Relaxed crystal structures

Mn2Ti3N5 (P4/mmm), relaxed in r2SCAN:
{"group": "P4/mmm", "cell": {"a": 2.871, "c": 15.125}, "sites": [["Mn", "2g", 0, 0, 0.2004], ["Ti", "1a", 0, 0, 0], ["Ti", "2h", 0.5, 0.5, 0.3491], ["N", "1c", 0.5, 0.5, 0], ["N", "2g", 0, 0, 0.3653], ["N", "2h", 0.5, 0.5, 0.2206]]}

Mn2Ti3N5 (I4/mmm), relaxed in r2SCAN:
{"group": "I4/mmm", "cell": {"a": 2.961, "c": 21.728}, "sites": [["Ti", "2a", 0, 0, 0], ["Ti", "4e", 0, 0, 0.4012], ["Mn", "4e", 0, 0, 0.2004], ["N", "2b", 0, 0, 0.5], ["N", "4e", 0, 0, 0.0979], ["N", "4e", 0, 0, 0.3033]]}

Mn2Ti3N5 (R-3m), relaxed in r2SCAN:
{"group": "R-3m", "cell": {"a": 3.016, "c": 37.63}, "sites": [["Ti", "3a", 0, 0, 0], ["Ti", "6c", 0, 0, 0.1996], ["Mn", "6c", 0, 0, 0.4002], ["N", "3b", 0, 0, 0.5], ["N", "6c", 0, 0, 0.1038], ["N", "6c", 0, 0, 0.3029]]}

Mn2Ti3N5 (I4/mmm), relaxed in r2SCAN:
{"group": "I4/mmm", "cell": {"a": 2.986, "c": 21.117}, "sites": [["Ti", "2a", 0, 0, 0], ["Mn", "4e", 0, 0, 0.4002], ["Ti", "4e", 0, 0, 0.1979], ["N", "2b", 0, 0, 0.5], ["N", "4e", 0, 0, 0.0993], ["N", "4e", 0, 0, 0.2995]]}

Mn2Ti3N5 (P4/mmm), relaxed in r2SCAN:
{"group": "P4/mmm", "cell": {"a": 4.222, "c": 21.123}, "sites": [["Mn", "1a", 0, 0, 0], ["Mn", "2g", 0, 0, 0.1993], ["Mn", "2g", 0, 0, 0.3989], ["Mn", "1c", 0.5, 0.5, 0], ["Mn", "2h", 0.5, 0.5, 0.1992], ["Ti", "2h", 0.5, 0.5, 0.4012], ["Ti", "4i", 0, 0.5, 0.0995], ["Ti", "4i", 0, 0.5, 0.2982], ["Ti", "2e", 0, 0.5, 0.5], ["N", "2f", 0, 0.5, 0], ["N", "4i", 0, 0.5, 0.1993], ["N", "4i", 0, 0.5, 0.3996], ["N", "2g", 0, 0, 0.0996], ["N", "2g", 0, 0, 0.2992], ["N", "1b", 0, 0, 0.5], ["N", "2h", 0.5, 0.5, 0.0989], ["N", "2h", 0.5, 0.5, 0.3005], ["N", "1d", 0.5, 0.5, 0.5]]}

Mn2Ti3N5 (C2/m), relaxed in r2SCAN:
{"group": "C2/m", "cell": {"a": 5.247, "b": 2.977, "c": 12.683, "beta": 91.25}, "sites": [["Mn", "4i", 0.3381, 0, 0.8088], ["Ti", "2a", 0, 0, 0], ["Ti", "4i", 0.1652, 0, 0.5999], ["N", "2d", 0, 0.5, 0.5], ["N", "4i", 0.1548, 0, 0.3146], ["N", "4i", 0.3369, 0, 0.0935]]}

Mn2Ti3N5 (P4/nmm), relaxed in r2SCAN:
{"group": "P4/nmm", "origin": 2, "cell": {"a": 5.94, "c": 16.665}, "sites": [["Mn", "2c", 0.25, 0.25, 0.1213], ["Mn", "2c", 0.25, 0.25, 0.8764], ["Mn", "4d", 0, 0, 0], ["Mn", "4f", 0.75, 0.25, 0.1215], ["Ti", "2c", 0.25, 0.25, 0.6275], ["Ti", "4e", 0, 0, 0.5], ["Ti", "4f", 0.75, 0.25, 0.3744], ["Ti", "8j", 0.0061, 0.0061, 0.2503], ["N", "2b", 0.75, 0.25, 0.5], ["N", "2c", 0.25, 0.25, 0.0007], ["N", "2c", 0.25, 0.25, 0.2438], ["N", "2c", 0.25, 0.25, 0.5046], ["N", "2c", 0.25, 0.25, 0.7512], ["N", "4f", 0.75, 0.25, 0.2479], ["N", "8j", 0.0023, 0.0023, 0.12], ["N", "8j", 0.0065, 0.0065, 0.6261]]}

Mn2Ti3N5 (P4/mmm), relaxed in r2SCAN:
{"group": "P4/mmm", "cell": {"a": 2.984, "c": 42.251}, "sites": [["Ti", "1c", 0.5, 0.5, 0], ["Mn", "2g", 0, 0, 0.0498], ["Ti", "2h", 0.5, 0.5, 0.0996], ["Mn", "2g", 0, 0, 0.1496], ["Ti", "2h", 0.5, 0.5, 0.1996], ["Mn", "2g", 0, 0, 0.2493], ["Ti", "2h", 0.5, 0.5, 0.2988], ["Mn", "2g", 0, 0, 0.349], ["Ti", "2h", 0.5, 0.5, 0.3989], ["Ti", "2g", 0, 0, 0.45], ["Ti", "1d", 0.5, 0.5, 0.5], ["N", "1a", 0, 0, 0], ["N", "2h", 0.5, 0.5, 0.0498], ["N", "2g", 0, 0, 0.0997], ["N", "2h", 0.5, 0.5, 0.1496], ["N", "2g", 0, 0, 0.1996], ["N", "2h", 0.5, 0.5, 0.2493], ["N", "2g", 0, 0, 0.299], ["N", "2h", 0.5, 0.5, 0.3491], ["N", "2g", 0, 0, 0.3997], ["N", "2h", 0.5, 0.5, 0.4496], ["N", "1b", 0, 0, 0.5]]}

Ti3V2N5 (P4/mmm), no spin, relaxed in r2SCAN:
{"group": "P4/mmm", "cell": {"a": 4.178, "c": 20.93}, "sites": [["V", "1a", 0, 0, 0], ["V", "2g", 0, 0, 0.2001], ["V", "2g", 0, 0, 0.3998], ["V", "1c", 0.5, 0.5, 0], ["V", "2h", 0.5, 0.5, 0.2006], ["Ti", "2h", 0.5, 0.5, 0.4], ["Ti", "4i", 0, 0.5, 0.099], ["Ti", "4i", 0, 0.5, 0.2972], ["Ti", "2e", 0, 0.5, 0.5], ["N", "2f", 0, 0.5, 0], ["N", "4i", 0, 0.5, 0.1987], ["N", "4i", 0, 0.5, 0.3992], ["N", "2g", 0, 0, 0.1], ["N", "2g", 0, 0, 0.2996], ["N", "1b", 0, 0, 0.5], ["N", "2h", 0.5, 0.5, 0.0999], ["N", "2h", 0.5, 0.5, 0.2995], ["N", "1d", 0.5, 0.5, 0.5]]}

Mn2Ti3N5 (P4/mmm), relaxed in r2SCAN:
{"group": "P4/mmm", "cell": {"a": 4.223, "c": 42.164}, "sites": [["Mn", "2g", 0, 0, 0.0499], ["Mn", "2g", 0, 0, 0.1496], ["Mn", "2g", 0, 0, 0.2493], ["Mn", "2g", 0, 0, 0.3493], ["Mn", "2g", 0, 0, 0.4502], ["Mn", "2h", 0.5, 0.5, 0.0498], ["Mn", "2h", 0.5, 0.5, 0.1496], ["Mn", "2h", 0.5, 0.5, 0.2493], ["Ti", "2h", 0.5, 0.5, 0.3501], ["Ti", "2h", 0.5, 0.5, 0.4498], ["Ti", "2f", 0, 0.5, 0], ["Ti", "4i", 0, 0.5, 0.0997], ["Ti", "4i", 0, 0.5, 0.1993], ["Ti", "4i", 0, 0.5, 0.299], ["Ti", "4i", 0, 0.5, 0.3997], ["Ti", "2e", 0, 0.5, 0.5], ["N", "4i", 0, 0.5, 0.0499], ["N", "4i", 0, 0.5, 0.1496], ["N", "4i", 0, 0.5, 0.2494], ["N", "4i", 0, 0.5, 0.3495], ["N", "4i", 0, 0.5, 0.4498], ["N", "1a", 0, 0, 0], ["N", "2g", 0, 0, 0.0997], ["N", "2g", 0, 0, 0.1995], ["N", "2g", 0, 0, 0.2993], ["N", "2g", 0, 0, 0.3998], ["N", "1b", 0, 0, 0.5], ["N", "1c", 0.5, 0.5, 0], ["N", "2h", 0.5, 0.5, 0.0997], ["N", "2h", 0.5, 0.5, 0.1993], ["N", "2h", 0.5, 0.5, 0.2997], ["N", "2h", 0.5, 0.5, 0.3998], ["N", "1d", 0.5, 0.5, 0.5]]}

Mn2Ti3N5 (Immm), relaxed in r2SCAN:
{"group": "Immm", "cell": {"a": 2.993, "b": 4.21, "c": 14.999}, "sites": [["Ti", "2a", 0, 0, 0], ["Ti", "4i", 0, 0, 0.1976], ["Mn", "4i", 0, 0, 0.4009], ["N", "2d", 0.5, 0, 0.5], ["N", "4j", 0.5, 0, 0.0997], ["N", "4j", 0.5, 0, 0.2978]]}

Mn2Ti3N5 (P4/mmm), relaxed in r2SCAN+U:
{"group": "P4/mmm", "cell": {"a": 4.257, "c": 21.319}, "sites": [["Mn", "1a", 0, 0, 0], ["Mn", "2g", 0, 0, 0.1996], ["Mn", "2g", 0, 0, 0.3989], ["Mn", "1c", 0.5, 0.5, 0], ["Mn", "2h", 0.5, 0.5, 0.1995], ["Ti", "2h", 0.5, 0.5, 0.4018], ["Ti", "4i", 0, 0.5, 0.0997], ["Ti", "4i", 0, 0.5, 0.2982], ["Ti", "2e", 0, 0.5, 0.5], ["N", "2f", 0, 0.5, 0], ["N", "4i", 0, 0.5, 0.1996], ["N", "4i", 0, 0.5, 0.3998], ["N", "2g", 0, 0, 0.0996], ["N", "2g", 0, 0, 0.2994], ["N", "1b", 0, 0, 0.5], ["N", "2h", 0.5, 0.5, 0.0985], ["N", "2h", 0.5, 0.5, 0.3022], ["N", "1d", 0.5, 0.5, 0.5]]}

Mn2Ti3N5 (R-3m), relaxed in r2SCAN+U:
{"group": "R-3m", "cell": {"a": 3.032, "c": 38.042}, "sites": [["Ti", "3a", 0, 0, 0], ["Ti", "6c", 0, 0, 0.1994], ["Mn", "6c", 0, 0, 0.4003], ["N", "3b", 0, 0, 0.5], ["N", "6c", 0, 0, 0.1047], ["N", "6c", 0, 0, 0.3035]]}
